Relaxed structures: HfSe2 on PtSeTe

In the stack, the two sheets are strained by up to about 3% to share a cell.

The stack (Hf7Pt7Se21Te7), relaxed in r2SCAN+rVV10:
42
Lattice="10.0347 0 0 5.0173 8.6903 0 0 0 23.4824" pbc="T T F"
Se 4.299 0.829 6.978
Se 10.752 2.07 6.979
Se 7.169 3.309 6.978
Se 3.585 4.554 6.979
Se 10.034 5.793 6.98
Se 6.451 7.034 6.979
Se 12.9 8.276 6.979
Pt -0.001 0 8.305
Pt 6.45 1.241 8.307
Pt 2.868 2.485 8.307
Pt 9.318 3.723 8.309
Pt 5.736 4.964 8.307
Pt 12.184 6.207 8.309
Pt 8.601 7.449 8.308
Te 2.148 0.42 9.744
Te 4.304 6.617 9.743
Te 8.595 1.652 9.75
Te 5.02 2.896 9.756
Te 11.468 4.138 9.756
Te 7.887 5.381 9.752
Te 10.751 7.865 9.755
Se 6.045 0.999 13.376
Se 9.631 2.242 13.385
Se 3.178 3.479 13.378
Se 6.756 4.72 13.382
Se 10.344 5.963 13.378
Se 13.926 7.209 13.392
Se 7.481 8.442 13.392
Hf 0.31 0.17 14.925
Hf 3.895 1.412 14.926
Hf 7.477 2.652 14.926
Hf 11.062 3.894 14.929
Hf 4.611 5.136 14.926
Hf 8.194 6.377 14.927
Hf 11.777 7.62 14.927
Se 8.193 0.586 16.466
Se 1.744 1.826 16.465
Se 5.327 3.066 16.467
Se 8.911 4.308 16.465
Se 12.494 5.549 16.465
Se 6.044 6.791 16.465
Se 9.63 8.032 16.466
